Relaxed structures: Pnma Sr2Si(001) on Fm-3m NaCl(100)

3 cells of Sr2Si(001) on 8 of NaCl(100), with [100] along [011]; the film is strained by +2.2% and −3.0% in the plane and +0.3% along its normal. The learned potential PET-MAD placed the film on the substrate, for up to three pairs of terminations. DFT then relaxed up to 6 Å on each side of the interface, with the rest of the substrate held and the rest of the film rigid, and the same atoms of each slab alone.

The interface (56 Cl, 56 Na, 30 Si and 60 Sr atoms), relaxed in r2SCAN+rVV10:
202
Lattice="7.8509 0 0 0 15.7018 0 0 0 56" pbc="T T F"
Cl 1.966 1.96 7.054
Cl 5.891 1.96 7.054
Cl 1.966 5.886 7.054
Cl 5.891 5.886 7.054
Cl 1.966 9.811 7.054
Cl 5.891 9.811 7.054
Cl 1.966 13.737 7.054
Cl 5.891 13.737 7.054
Na 0.003 -0.001 7.16
Na 3.929 -0.001 7.16
Na 0.003 3.925 7.16
Na 3.929 3.925 7.16
Na 0.003 7.85 7.16
Na 3.929 7.85 7.16
Na 0.003 11.775 7.16
Na 3.929 11.775 7.16
Cl 0.003 -0.001 9.899
Cl 3.928 -0.001 9.899
Na 1.974 1.968 9.868
Na 5.899 1.968 9.868
Cl 0.003 3.925 9.899
Cl 3.928 3.925 9.899
Na 1.974 5.893 9.868
Na 5.899 5.893 9.868
Cl 0.003 7.85 9.899
Cl 3.928 7.85 9.899
Na 1.974 9.819 9.868
Na 5.899 9.819 9.868
Cl 0.003 11.776 9.899
Cl 3.928 11.776 9.899
Na 1.974 13.744 9.868
Na 5.899 13.744 9.868
Na 0 0 12.666
Na 3.926 0 12.666
Cl 1.963 1.963 12.666
Cl 5.888 1.963 12.666
Na 0 3.925 12.666
Na 3.926 3.925 12.666
Cl 1.963 5.888 12.666
Cl 5.888 5.888 12.666
Na 0 7.851 12.666
Na 3.926 7.851 12.666
Cl 1.963 9.814 12.666
Cl 5.888 9.814 12.666
Na 0 11.776 12.666
Na 3.926 11.776 12.666
Cl 1.963 13.739 12.666
Cl 5.888 13.739 12.666
Cl 0 0 15.442
Cl 3.926 0 15.442
Na 1.963 1.963 15.442
Na 5.888 1.963 15.442
Cl 0 3.925 15.442
Cl 3.926 3.925 15.442
Na 1.963 5.888 15.442
Na 5.888 5.888 15.442
Cl 0 7.851 15.442
Cl 3.926 7.851 15.442
Na 1.963 9.814 15.442
Na 5.888 9.814 15.442
Cl 0 11.776 15.442
Cl 3.926 11.776 15.442
Na 1.963 13.739 15.442
Na 5.888 13.739 15.442
Na 0 0 18.217
Na 3.926 0 18.217
Cl 1.963 1.963 18.217
Cl 5.888 1.963 18.217
Na 0 3.925 18.217
Na 3.926 3.925 18.217
Cl 1.963 5.888 18.217
Cl 5.888 5.888 18.217
Na 0 7.851 18.217
Na 3.926 7.851 18.217
Cl 1.963 9.814 18.217
Cl 5.888 9.814 18.217
Na 0 11.776 18.217
Na 3.926 11.776 18.217
Cl 1.963 13.739 18.217
Cl 5.888 13.739 18.217
Cl 3.849 7.851 20.853
Na 1.92 1.96 21.013
Na 5.938 1.981 21.01
Cl 0.012 3.925 21.037
Cl 3.885 3.908 20.958
Na 1.898 5.86 20.998
Na 5.915 5.903 20.987
Na 1.899 9.843 21
Na 5.915 9.797 20.988
Cl 0.012 11.776 21.038
Cl 3.886 11.794 20.962
Na 1.92 13.741 21.011
Na 5.938 13.722 21.01
Cl 0.03 0 21.15
Cl 3.913 -0.001 21.063
Cl 0.031 7.851 21.081
Na 3.662 7.849 23.421
Na 3.92 4.022 23.603
Na 3.928 11.681 23.609
Cl 5.669 6.096 23.686
Cl 5.671 9.601 23.691
Na 4.174 0.002 23.779
Cl 5.936 2.159 23.757
Cl 5.943 13.553 23.757
Cl 1.961 5.847 24.009
Cl 1.961 9.855 24.008
Na 7.844 7.847 24.123
Na 7.648 0.011 24.515
Na 7.578 4.258 24.586
Na 7.576 11.447 24.582
Cl 2.453 1.925 24.672
Cl 2.465 13.774 24.688
Sr 5.212 7.872 26.559
Sr 5.049 2.522 26.684
Sr 5.052 13.209 26.686
Sr 2.09 0.013 27.274
Si 6.82 5.228 27.347
Sr 2.112 5.276 27.297
Sr 2.112 10.462 27.296
Si 6.82 10.506 27.349
Si 6.785 0.015 27.382
Sr 7.715 2.636 28.989
Si 3.048 7.87 29.026
Sr 7.721 7.865 28.996
Sr 7.715 13.096 28.991
Si 2.998 2.636 29.137
Si 2.997 13.102 29.14
Sr 4.983 0.019 29.93
Sr 4.999 5.237 29.882
Sr 4.999 10.505 29.883
Sr 1.129 0.01 31.293
Sr 1.121 5.208 31.296
Sr 1.122 10.514 31.295
Si 6.919 2.613 32.043
Si 6.919 7.847 32.043
Si 6.919 13.081 32.043
Sr 3.733 2.635 32.23
Sr 3.733 7.869 32.23
Sr 3.733 13.102 32.23
Sr 6.178 5.231 33.753
Sr 6.178 10.465 33.753
Sr 6.178 15.699 33.753
Si 2.988 0.021 33.94
Si 2.988 5.255 33.94
Si 2.988 10.489 33.94
Sr 0.906 2.613 34.691
Sr 0.906 7.847 34.691
Sr 0.906 13.081 34.691
Sr 4.837 2.605 36.085
Sr 4.837 7.839 36.085
Sr 4.837 13.073 36.085
Si 6.919 0.014 36.831
Si 6.919 5.248 36.831
Si 6.919 10.482 36.831
Sr 2.256 5.232 37.021
Sr 2.256 10.466 37.021
Sr 2.256 15.7 37.021
Sr 7.659 2.634 38.547
Sr 7.659 7.868 38.547
Sr 7.659 13.102 38.547
Si 2.996 2.613 38.733
Si 2.996 7.847 38.733
Si 2.996 13.081 38.733
Sr 5.075 0.018 39.484
Sr 5.075 5.252 39.484
Sr 5.075 10.486 39.484
Sr 1.15 0.021 40.876
Sr 1.15 5.255 40.876
Sr 1.15 10.489 40.876
Si 6.919 2.613 41.627
Si 6.919 7.847 41.627
Si 6.919 13.081 41.627
Sr 3.733 2.635 41.814
Sr 3.733 7.869 41.814
Sr 3.733 13.102 41.814
Sr 6.178 5.231 43.337
Sr 6.178 10.465 43.337
Sr 6.178 15.699 43.337
Si 2.988 0.021 43.524
Si 2.988 5.255 43.524
Si 2.988 10.489 43.524
Sr 0.961 2.622 44.287
Sr 0.961 7.856 44.287
Sr 0.961 13.09 44.287
Sr 4.945 2.605 45.694
Sr 4.945 7.838 45.694
Sr 4.945 13.072 45.694
Si 6.884 5.223 46.522
Si 6.884 10.457 46.522
Si 6.884 15.691 46.522
Sr 2.19 5.229 46.562
Sr 2.19 10.463 46.562
Sr 2.19 15.697 46.562
Si 3.093 2.613 48.16
Si 3.093 7.847 48.16
Si 3.093 13.081 48.16
Sr 0.013 2.605 48.3
Sr 0.013 7.839 48.3
Sr 0.013 13.073 48.3
Sr 4.672 5.228 48.969
Sr 4.672 10.461 48.969
Sr 4.672 15.695 48.969

The strained slab of Pnma Sr2Si(001) alone (30 Si and 60 Sr atoms), relaxed in r2SCAN+rVV10:
90
Lattice="7.8509 0 0 0 15.7018 0 0 0 35.84" pbc="T T F"
Sr 5.269 2.634 6.717
Sr 5.27 7.868 6.717
Sr 5.27 13.102 6.717
Sr 2.087 0.018 7.442
Sr 2.087 5.252 7.443
Sr 2.087 10.485 7.443
Si 6.817 0.016 7.542
Si 6.817 5.25 7.541
Si 6.817 10.484 7.542
Sr 7.729 2.632 9.149
Sr 7.728 7.865 9.149
Sr 7.729 13.099 9.149
Si 3.045 2.636 9.183
Si 3.045 7.87 9.182
Si 3.046 13.104 9.182
Sr 4.99 0.02 10.026
Sr 4.989 5.254 10.026
Sr 4.988 10.489 10.026
Sr 1.108 0.01 11.435
Sr 1.108 5.243 11.436
Sr 1.107 10.477 11.436
Si 6.921 2.612 12.18
Si 6.921 7.846 12.18
Si 6.921 13.08 12.18
Sr 3.734 2.634 12.367
Sr 3.734 7.868 12.367
Sr 3.734 13.102 12.367
Sr 6.179 5.23 13.89
Sr 6.179 10.464 13.89
Sr 6.179 15.698 13.89
Si 2.99 0.021 14.077
Si 2.99 5.255 14.077
Si 2.99 10.489 14.077
Sr 0.908 2.613 14.829
Sr 0.908 7.846 14.829
Sr 0.908 13.081 14.829
Sr 4.839 2.605 16.222
Sr 4.839 7.838 16.222
Sr 4.839 13.072 16.222
Si 6.921 0.013 16.968
Si 6.921 5.247 16.968
Si 6.921 10.481 16.968
Sr 2.257 5.231 17.158
Sr 2.257 10.465 17.158
Sr 2.257 15.699 17.158
Sr 7.661 2.633 18.684
Sr 7.661 7.867 18.684
Sr 7.661 13.101 18.684
Si 2.998 2.612 18.87
Si 2.998 7.846 18.87
Si 2.998 13.08 18.87
Sr 5.077 0.017 19.622
Sr 5.077 5.251 19.622
Sr 5.077 10.485 19.622
Sr 1.151 0.02 21.014
Sr 1.151 5.254 21.014
Sr 1.151 10.488 21.014
Si 6.921 2.612 21.764
Si 6.921 7.846 21.764
Si 6.921 13.08 21.764
Sr 3.734 2.634 21.951
Sr 3.734 7.868 21.951
Sr 3.734 13.102 21.951
Sr 6.179 5.23 23.474
Sr 6.179 10.464 23.474
Sr 6.179 15.698 23.474
Si 2.99 0.021 23.661
Si 2.99 5.255 23.661
Si 2.99 10.489 23.661
Sr 0.963 2.622 24.424
Sr 0.963 7.855 24.424
Sr 0.963 13.089 24.424
Sr 4.946 2.604 25.832
Sr 4.946 7.838 25.832
Sr 4.946 13.072 25.832
Sr 2.192 5.229 26.7
Si 6.886 5.223 26.66
Sr 2.192 10.463 26.7
Si 6.886 10.457 26.66
Sr 2.192 15.697 26.7
Si 6.886 15.691 26.66
Si 3.094 2.613 28.297
Si 3.094 7.847 28.297
Si 3.094 13.081 28.297
Sr 0.014 2.604 28.437
Sr 0.014 7.838 28.437
Sr 0.014 13.072 28.437
Sr 4.674 5.227 29.107
Sr 4.674 10.461 29.107
Sr 4.674 15.695 29.107
